Relaxed surfaces of Zr3PbC (Cmcm)

Miller indices refer to the conventional cell with roughly a = 3.5 Å, b = 12.4 Å, c = 9.2 Å. A slab's termination, or an adsorbate's site, needn't be the most stable one. Unless it was free, the lattice is the bulk crystal's, which may come from another functional.

A (130) slab (8 C, 8 Pb and 24 Zr atoms), relaxed in r2SCAN+rVV10:
40
Lattice="7.9952 0 0 0 9.1826 0 0 0 24.1382" pbc="T T F"
Pb 2.4 6.887 7.345
Zr 7.934 5.021 7.837
Zr 7.934 8.753 7.837
Zr 5.359 6.887 7.983
Pb 1.255 2.296 8.07
C 5.84 0.004 8.207
C 5.84 4.587 8.207
Zr 3.612 0.431 8.575
Zr 6.245 2.296 8.624
Zr 3.612 4.161 8.575
Pb 0.21 6.887 10.093
Zr 5.83 4.967 10.486
Zr 3.255 6.887 10.474
Zr 5.83 8.807 10.486
C 3.557 0.016 10.81
C 3.557 4.576 10.81
Zr 1.332 0.445 11.017
Zr 1.332 4.146 11.017
Zr 3.991 2.296 11.129
Pb 7.024 2.296 11.402
Pb 5.76 6.887 12.737
Zr 0.798 6.887 13.009
Zr 3.457 5.037 13.121
Zr 3.457 8.737 13.121
C 1.232 4.607 13.328
C 1.232 9.167 13.328
Zr 6.954 0.375 13.652
Zr 1.534 2.296 13.664
Zr 6.954 4.216 13.652
Pb 4.579 2.296 14.045
Zr 6.539 6.887 15.514
Zr 1.177 5.022 15.563
Zr 1.177 8.752 15.563
C 6.944 4.595 15.931
C 6.944 9.179 15.931
Pb 3.534 6.887 16.068
Zr 7.425 2.296 16.156
Zr 4.85 0.429 16.302
Zr 4.85 4.162 16.302
Pb 2.389 2.296 16.793

A (112) slab (16 C, 16 Pb and 48 Zr atoms), relaxed in r2SCAN+rVV10:
80
Lattice="11.4928 0 0 -2.078 12.4838 0 0 0 25.7705" pbc="T T F"
C 9.298 0.603 7.966
C 3.615 0.877 7.988
Pb -0.27 4.021 7.951
Pb -1.317 10.031 7.966
Zr 2.264 2.386 8.374
Zr 1.206 8.523 8.42
Zr 5.521 1.322 8.741
Zr 11.236 0.407 8.791
Zr 8.719 2.401 8.798
Zr 7.589 8.608 8.84
Zr 4.515 7.587 8.901
Zr 10.209 6.741 9.029
Zr 7.052 5.681 9.094
Pb 3.502 10.376 9.148
Zr 6.044 11.828 9.096
Pb 4.533 4.183 9.239
Zr 0.803 11.956 9.341
Zr 1.842 5.798 9.498
C 1.563 1.204 10.136
C 7.379 1.179 10.187
C 0.556 7.499 10.237
C 6.323 7.43 10.269
Pb 8.209 10.79 10.831
Zr 0.224 2.904 10.933
Pb 9.212 4.578 10.885
Zr -0.789 9.175 11
Zr 3.444 1.989 11.425
Zr 6.588 2.982 11.408
Zr 2.45 8.307 11.389
Zr 5.577 9.263 11.444
Zr 3.884 12.477 11.616
Zr 9.157 1.035 11.703
Zr 4.924 6.269 11.68
Zr 8.141 7.333 11.698
Zr 0.867 0.147 12.054
Zr -0.146 6.442 12.11
Pb 2.382 4.719 12.225
Pb 1.365 11.005 12.197
C 11.009 1.817 12.842
C 5.267 1.81 12.854
C 4.211 8.095 12.916
C 9.962 8.088 12.928
Pb 7.096 5.187 13.546
Pb 6.035 11.385 13.573
Zr 9.624 3.464 13.66
Zr 8.611 9.759 13.717
Zr 1.338 2.572 14.072
Zr 4.555 3.637 14.09
Zr 0.321 8.87 14.067
Zr 3.516 9.913 14.155
Zr 3.902 0.643 14.327
Zr 6.034 7.917 14.345
Zr 7.028 1.598 14.382
Zr 2.89 6.924 14.362
Zr 10.267 0.731 14.77
Zr 9.255 7.002 14.837
Pb 0.267 5.327 14.885
Pb -0.808 11.6 14.94
C 8.922 2.407 15.534
C 3.156 2.476 15.502
C 2.1 8.727 15.584
C 7.915 8.702 15.635
Zr 7.637 4.108 16.273
Zr 6.598 10.433 16.429
Pb 4.945 5.723 16.531
Pb 3.899 12.014 16.623
Zr 10.762 3.165 16.741
Zr 2.427 4.224 16.677
Zr 1.356 10.561 16.675
Zr 1.889 1.298 16.931
Zr 4.964 2.319 16.869
Zr 0.759 7.504 16.972
Zr 3.957 8.583 17.029
Zr 9.735 9.499 16.979
Zr 8.273 1.382 17.351
Zr 7.215 7.519 17.396
Pb 9.748 5.884 17.82
C 5.863 9.029 17.782
C 0.18 9.303 17.804
Pb 8.717 12.358 17.805

A (131) slab (20 C, 20 Pb and 60 Zr atoms), relaxed in r2SCAN+rVV10:
100
Lattice="9.8113 0 0 -3.6513 15.568 0 0 0 27.6462" pbc="T T F"
C 0.218 0.353 7.919
Zr -0.179 2.357 8.088
Zr -2.035 9.996 8.137
Pb 1.145 4.994 8.314
Pb -0.74 12.656 8.324
Pb 5.916 4.79 8.535
Pb 4.053 12.547 8.547
Zr -1.457 15.562 8.59
Zr 3.509 6.761 8.674
Zr 0.4 7.856 8.723
Zr 1.622 14.512 8.681
C 4.311 0.921 8.837
C 2.489 8.712 8.825
Zr 3.308 2.995 9.045
Zr 1.519 10.789 9.052
Zr 6.371 1.926 9.203
Zr 4.57 9.7 9.193
Zr 5.134 15.3 9.483
Zr 6.963 7.525 9.634
C 8.565 1.995 9.998
C 6.762 9.754 10.055
Zr 8.374 4.275 10.448
Zr 6.584 12.015 10.416
Zr -0.858 9.88 10.945
Zr 0.939 2.152 10.983
Zr 4.036 0.924 11.138
Zr 2.232 8.711 11.149
C 3.083 3.008 11.295
Pb -0.307 6.886 11.344
C 1.269 10.802 11.304
Pb -2.145 14.684 11.294
Pb 4.634 6.847 11.394
Pb 2.813 14.646 11.37
Zr 2.115 5.084 11.457
Zr 0.295 12.863 11.456
Zr 5.252 3.875 11.559
Zr 3.431 11.668 11.566
Zr 7.62 1.812 12.094
Zr 5.794 9.598 12.101
C 7.383 4.044 12.541
C 5.568 11.84 12.52
Zr 7.111 6.264 13.043
Zr 5.298 14.058 13.04
Zr -0.265 4.186 13.44
Zr -2.096 11.976 13.431
Zr 2.827 2.97 13.56
Zr 0.997 10.745 13.556
Pb 0.312 1.195 13.776
C 1.862 5.045 13.825
Pb -1.518 8.974 13.761
C 0.038 12.817 13.822
Pb 5.24 1.099 13.87
Pb 3.418 8.889 13.885
Zr 0.903 7.117 14.091
Zr -0.927 14.892 14.086
Zr 3.996 5.887 14.215
Zr 2.165 13.676 14.206
Zr 6.414 3.804 14.606
Zr 4.6 11.599 14.603
C 6.143 6.022 15.126
C 4.328 13.818 15.105
Zr 5.917 8.264 15.545
Zr 7.742 0.482 15.552
Zr 8.28 6.194 16.08
Zr 6.46 13.987 16.087
Zr 1.605 5 16.19
Zr -0.214 12.778 16.189
Pb 8.898 3.216 16.276
C 0.631 7.06 16.342
Pb 2.207 10.976 16.302
Pb 7.077 11.015 16.253
Pb 4.045 3.179 16.353
C -1.183 14.855 16.352
Zr 1.515 1.371 16.508
Zr -0.332 9.151 16.497
Zr 4.613 0.142 16.663
Zr 2.758 7.983 16.702
Zr 5.127 5.847 17.23
Zr 3.338 13.588 17.198
C 6.798 0.299 17.648
C 4.949 8.109 17.591
Zr 4.749 10.337 18.013
Zr 6.577 2.562 18.164
Zr 8.992 0.369 18.443
Zr 7.141 8.162 18.453
Zr 0.381 7.073 18.595
Zr -1.408 14.867 18.601
C 1.24 1.373 18.809
C -0.589 9.15 18.821
Zr 1.5 10.006 18.923
Zr 0.278 3.35 18.966
Zr -1.609 11.101 18.972
Zr 3.357 2.3 19.056
Pb 7.659 5.315 19.1
Pb 5.795 13.072 19.111
Pb 2.64 5.206 19.322
Pb 0.755 12.869 19.332
Zr 3.935 7.866 19.509
Zr 2.079 15.505 19.558
C 5.333 1.941 19.728

A (001) slab (4 C, 4 Pb and 12 Zr atoms), relaxed in r2SCAN+rVV10 with the first 10 atoms held:
20
Lattice="3.4556 0 0 1.7278 6.0873 0 0 0 31.4582" pbc="T T F"
Pb 3.456 3.098 12.091
Zr 1.728 5.621 12.091
Zr 1.728 1.462 13.998
C 0 0 14.387
Zr 3.456 4.625 14.776
Zr 3.456 0.467 16.683
Pb 1.728 2.989 16.683
Zr 3.456 4.625 18.59
C 0 0 18.978
Zr 1.728 1.462 19.367
Pb 1.728 3.023 7.276
Zr 3.456 0.475 7.677
Zr 3.456 4.585 9.371
C 1.728 6.077 9.825
Zr 1.728 1.455 10.171
Pb 3.456 3.075 21.289
Zr 1.728 5.62 21.27
Zr 1.728 1.385 23.195
C 1.728 5.997 23.653
Zr 3.456 4.566 23.924

A (152) slab (12 C, 12 Pb and 36 Zr atoms), relaxed in r2SCAN+rVV10:
60
Lattice="10.5683 0 0 -4.9187 10.0084 0 0 0 25.2572" pbc="T T F"
Pb -3.093 7.028 7.503
Zr 0.276 2.091 7.778
Zr 8.344 3.964 7.857
Pb 3.263 1.665 8.115
C -0.01 4.228 8.148
Zr 4.898 8.791 8.21
Zr 0.663 9.7 8.169
C 2.822 9.236 8.361
Zr 2.161 4.458 8.564
Zr -0.381 6.443 8.725
Zr 8.107 1.213 9.343
Pb 4.732 5.971 9.254
Zr 5.515 3.04 9.567
Zr -2.19 8.914 9.822
C 7.752 3.441 9.945
Zr 2.343 7.855 9.941
C 0.087 8.423 9.879
Pb 0.385 0.674 10.332
Zr -0.559 3.67 10.358
Zr 7.534 5.711 10.477
Zr 5.236 0.363 11.215
Zr 2.681 2.351 11.319
Pb 1.803 5.293 11.328
Zr 5.482 7.993 11.626
C 4.934 2.618 11.729
C -2.814 7.667 11.702
Zr -0.575 7.21 11.762
Zr 7.202 2.899 12.083
Pb 3.174 9.916 12.091
Zr 4.66 4.888 12.272
Zr -2.566 9.586 12.985
Zr -0.189 1.568 13.174
Pb -1.08 4.559 13.166
C 2.079 1.849 13.528
Zr 2.669 7.264 13.495
Zr 7.18 6.482 13.631
C 4.908 6.808 13.555
Zr 4.332 2.115 13.938
Pb 0.29 9.182 13.929
Zr 1.777 4.103 14.042
Zr 5.128 8.763 14.781
Zr 7.572 0.796 14.899
Pb 6.628 3.792 14.925
C 9.829 1.025 15.312
Zr -0.249 6.62 15.316
Zr 4.284 5.561 15.435
C 2.007 6.051 15.378
Zr 1.498 1.427 15.69
Zr -1.094 3.253 15.914
Pb -2.638 8.504 16.003
Zr 2.475 8.032 16.533
Zr 4.851 0.008 16.693
C -0.728 5.238 16.897
Zr 7.764 5.684 17.047
C 7.023 0.238 17.109
Pb 3.75 2.802 17.142
Zr 1.431 4.775 17.088
Zr 9.237 0.502 17.401
Zr 6.737 2.375 17.479
Pb 5.187 7.447 17.755

A (043) slab (10 C, 10 Pb and 30 Zr atoms), relaxed in r2SCAN+rVV10 with the first 20 atoms held:
50
Lattice="3.4556 0 0 1.7278 25.8994 0 0 0 26.7859" pbc="T T F"
Zr 3.456 18.081 11.285
Pb 1.728 15.576 11.47
Zr 3.456 0.281 11.817
Zr 1.728 2.994 11.84
C 1.728 19.388 12.048
Zr 3.456 9.883 12.257
Zr 1.728 12.596 12.28
Pb 1.728 23.2 12.626
Zr 3.456 20.695 12.811
C 1.728 1.037 13.127
Zr 1.728 7.278 13.444
Pb 3.456 4.772 13.629
Zr 3.456 15.377 13.975
Zr 1.728 18.089 13.998
C 3.456 8.585 14.207
Zr 3.456 1.792 14.438
Zr 3.456 24.979 14.415
Pb 3.456 12.397 14.785
Zr 1.728 9.891 14.969
C 1.728 16.132 15.286
Zr 3.456 21.826 7.642
Zr 1.728 24.325 7.62
C 1.728 22.585 8.919
Pb 1.728 0.453 9.156
Zr 3.456 2.965 9.282
Zr 1.728 11.139 9.671
Zr 3.456 13.672 9.827
C 1.728 4.303 9.861
Zr 1.728 20.672 10.134
Zr 3.456 23.42 10.151
Pb 1.728 8.16 10.325
Zr 3.456 5.619 10.632
C 3.456 11.807 10.998
Zr 1.728 22.329 15.611
Pb 3.456 19.824 15.886
Zr 1.728 4.53 16.118
Zr 3.456 7.278 16.126
C 3.456 23.638 16.381
Zr 1.728 14.169 16.55
Zr 3.456 16.868 16.628
Pb 1.728 1.548 17.02
Zr 1.728 24.962 16.981
C 3.456 5.346 17.388
Zr 3.456 11.496 17.722
Pb 1.728 8.973 18.077
C 1.728 12.781 18.506
Zr 3.456 3.495 18.581
Zr 1.728 6.019 18.716
Pb 1.728 16.564 19.124
Zr 3.456 14.095 19.179

A (131) slab (10 C, 10 Pb and 30 Zr atoms), relaxed in r2SCAN+rVV10 with the first 15 atoms held:
50
Lattice="7.9952 0 0 2.2403 9.5521 0 0 0 27.1859" pbc="T T F"
Zr 5.748 7.106 11.638
C 3.515 7.378 12.098
Zr 9.276 7.65 12.558
Zr 3.87 9.502 13.021
Zr 3.508 2.714 13.117
Pb 6.911 9.413 13.329
C 1.274 2.24 13.363
Pb 5.873 4.618 13.397
Zr 7.036 1.765 13.609
Zr 8.914 4.53 13.704
Zr 3.508 6.381 14.167
C 9.269 6.653 14.627
Zr 7.036 6.926 15.088
Zr 1.267 1.99 15.646
Zr 9.625 8.777 15.551
Zr 5.784 9.152 7.683
Pb 1.207 1.433 7.859
Pb 2.44 6.117 8.11
Zr 6.189 1.441 8.236
Zr 7.992 4.17 8.205
C 5.841 3.673 8.36
Zr 3.581 3.202 8.589
Zr 5.365 5.927 8.727
Zr 8.014 7.784 9.149
C 5.802 8.08 9.593
Zr 3.561 8.421 9.98
Zr 3.954 0.687 10.503
Zr 5.786 3.423 10.678
C 3.534 2.967 10.847
Pb 6.995 0.551 10.855
Pb 8.148 5.354 10.894
Zr 1.307 2.489 10.995
Zr 3.188 5.272 11.122
Pb 4.651 8.677 15.841
C 7.021 1.52 15.87
Pb 3.604 3.928 15.916
Zr 4.778 1.065 16.043
Zr 6.684 3.801 16.185
Zr 9.272 5.634 16.708
C 7.019 5.961 17.172
Zr 4.768 6.259 17.701
Zr 7.468 8.1 17.96
Zr 6.971 1.293 18.108
C 4.729 0.789 18.341
Zr 2.615 0.259 18.54
Zr 4.339 3.055 18.623
Pb 2.342 7.951 18.624
Pb 1.373 2.947 18.805
Zr 7.146 4.868 19.091
C 5.105 4.918 19.271

A (023) slab (8 C, 8 Pb and 24 Zr atoms), relaxed in r2SCAN+rVV10 with the first 13 atoms held:
40
Lattice="3.4556 0 0 1.7278 20.4407 0 0 0 26.8865" pbc="T T F"
Pb 3.456 7.078 11.368
C 1.728 3.376 12.076
Pb 1.728 20.115 12.784
Zr 3.456 10.263 12.969
Zr 3.456 4.508 13.08
Zr 3.456 14.835 13.134
C 1.728 16.316 13.443
Zr 1.728 7.683 13.806
Zr 3.456 17.797 13.753
Zr 1.728 1.928 13.917
Pb 1.728 12.517 14.103
C 3.456 8.815 14.811
Pb 1.728 5.112 15.519
Zr 1.728 19.97 7.754
Zr 3.456 17.459 8.364
Pb 1.728 2.007 8.46
C 1.728 18.49 9.413
Pb 3.456 14.769 9.886
Zr 1.728 4.712 10.365
Zr 3.456 19.673 10.365
Zr 1.728 9.461 10.547
C 3.456 10.921 10.674
Zr 3.456 2.217 11.042
Zr 1.728 12.413 10.983
Zr 1.728 17.005 11.207
Zr 1.728 15.674 15.677
Zr 1.728 9.95 15.844
Zr 1.728 20.249 15.893
C 1.728 1.282 16.204
Zr 3.456 2.767 16.458
Zr 3.456 13.053 16.55
Zr 3.456 7.323 16.601
Pb 3.456 17.925 16.973
C 1.728 14.246 17.487
Pb 3.456 10.497 18.383
Zr 1.728 5.181 18.539
Zr 3.456 15.308 18.526
C 3.456 6.597 18.906
Zr 1.728 8.086 19.041
Zr 1.728 12.873 19.207
